Relaxed structures: Fm-3m Au(100) on Pm-3m Mg3NF3(100)

2 cells of Au(100) on 1 of Mg3NF3(100), with [010] along [010]; the film is strained by +1.7% and +1.7% in the plane and −3.1% along its normal. The learned potential PET-MAD placed the film on the substrate, for up to three pairs of terminations. DFT then relaxed up to 6 Å on each side of the interface, with the rest of the substrate held and the rest of the film rigid, and the same atoms of each slab alone.

The interface (12 Au, 15 F, 15 Mg and 5 N atoms), relaxed in r2SCAN+rVV10:
47
Lattice="4.1812 0 0 0 4.1812 0 0 0 44.8" pbc="T T F"
F 4.176 2.088 6.74
F 2.084 4.179 6.739
Mg 2.087 2.087 6.809
Mg 4.178 2.087 8.836
Mg 2.085 4.179 8.835
N 2.087 2.088 8.862
F 4.178 4.179 8.874
Mg 2.089 2.089 10.953
F 4.179 2.089 10.954
F 2.087 4.18 10.954
F 0 0 13.049
Mg 2.091 0 13.049
Mg 0 2.091 13.049
N 2.091 2.091 13.049
F 2.091 0 15.14
F 0 2.091 15.14
Mg 2.091 2.091 15.14
F 0 0 17.231
Mg 2.091 0 17.231
Mg 0 2.091 17.231
N 2.091 2.091 17.231
F 2.091 0 19.321
F 0 2.091 19.321
Mg 2.091 2.091 19.321
F 0.001 0.001 21.415
Mg 2.092 0.001 21.421
Mg 0.001 2.092 21.422
N 2.092 2.092 21.418
F 2.093 0.003 23.526
F 0.002 2.093 23.526
Mg 2.093 2.093 23.504
F 0.002 0.003 25.43
N 2.093 2.094 25.607
Mg 2.093 0.004 25.662
Mg 0.003 2.094 25.664
Au 2.107 2.115 27.999
Au 0.015 0.023 28.269
Au 2.105 0.023 30.144
Au 0.014 2.114 30.144
Au 0.014 0.024 32.12
Au 2.104 2.114 32.105
Au 2.104 0.023 34.105
Au 0.014 2.113 34.105
Au 0.01 0.018 36.115
Au 2.101 2.108 36.115
Au 2.102 0.018 38.084
Au 0.011 2.109 38.084

The slab of Pm-3m Mg3NF3(100) alone (15 F, 15 Mg and 5 N atoms), relaxed in r2SCAN+rVV10:
35
Lattice="4.1812 0 0 0 4.1812 0 0 0 33.6" pbc="T T F"
F 4.176 2.088 7.24
F 2.084 4.179 7.239
Mg 2.087 2.087 7.309
Mg 4.178 2.087 9.336
Mg 2.085 4.179 9.335
N 2.087 2.088 9.362
F 4.178 4.179 9.374
Mg 2.089 2.089 11.453
F 4.179 2.089 11.454
F 2.087 4.18 11.454
F 0 0 13.549
Mg 2.091 0 13.549
Mg 0 2.091 13.549
N 2.091 2.091 13.549
F 2.091 0 15.64
F 0 2.091 15.64
Mg 2.091 2.091 15.64
F 0 0 17.73
Mg 2.091 0 17.73
Mg 0 2.091 17.73
N 2.091 2.091 17.73
F 2.091 0 19.821
F 0 2.091 19.821
Mg 2.091 2.091 19.821
F 0.001 0 21.926
Mg 2.091 0 21.922
Mg 0.001 2.091 21.922
N 2.092 2.091 21.922
F 2.092 0.001 24.03
F 0.002 2.091 24.03
Mg 2.092 2.091 24.023
Mg 2.093 0.001 26.143
Mg 0.002 2.092 26.144
N 2.093 2.091 26.117
F 0.003 0.001 26.341

The strained slab of Fm-3m Au(100) alone (12 Au atoms), relaxed in r2SCAN+rVV10:
12
Lattice="4.1812 0 0 0 4.1812 0 0 0 23.04" pbc="T T F"
Au 0.018 0.027 6.579
Au 2.107 2.118 6.579
Au 2.108 0.028 8.554
Au 0.016 2.118 8.553
Au 0.016 0.029 10.531
Au 2.106 2.12 10.532
Au 2.106 0.029 12.518
Au 0.015 2.12 12.518
Au 0.012 0.024 14.528
Au 2.102 2.115 14.528
Au 2.103 0.025 16.497
Au 0.013 2.115 16.497

The interface (12 Au, 15 F, 15 Mg and 5 N atoms), relaxed in r2SCAN+rVV10:
47
Lattice="4.1812 0 0 0 4.1812 0 0 0 44.8" pbc="T T F"
F 4.177 4.178 6.514
Mg 4.176 2.087 6.724
Mg 2.086 4.178 6.725
N 2.085 2.088 6.763
Mg 2.087 2.088 8.855
F 4.178 2.087 8.862
F 2.086 4.179 8.862
F 0 0 10.968
N 2.09 2.09 10.964
Mg 4.18 2.089 10.957
Mg 2.091 4.18 10.956
F 2.091 0 13.059
F 0 2.091 13.059
Mg 2.091 2.091 13.059
F 0 0 15.149
Mg 2.091 0 15.149
Mg 0 2.091 15.149
N 2.091 2.091 15.149
F 2.091 0 17.24
F 0 2.091 17.24
Mg 2.091 2.091 17.24
F 0 0 19.331
Mg 2.091 0 19.331
Mg 0 2.091 19.331
N 2.091 2.091 19.331
F 2.094 0.002 21.431
F 0.003 2.093 21.431
Mg 2.094 2.093 21.428
F 0.007 0.005 23.512
Mg 2.097 0.005 23.537
Mg 0.006 2.096 23.537
N 2.097 2.095 23.525
F 2.104 0.004 25.634
F 0.005 2.101 25.634
Mg 2.101 2.098 25.589
Au 2.917 0.753 28.348
Au 0.852 2.819 28.353
Au 0.828 0.732 30.326
Au 2.929 2.833 30.321
Au 2.923 0.738 32.298
Au 0.834 2.827 32.299
Au 0.833 0.737 34.282
Au 2.924 2.828 34.282
Au 2.92 0.732 36.292
Au 0.83 2.822 36.292
Au 0.831 0.733 38.261
Au 2.921 2.823 38.261
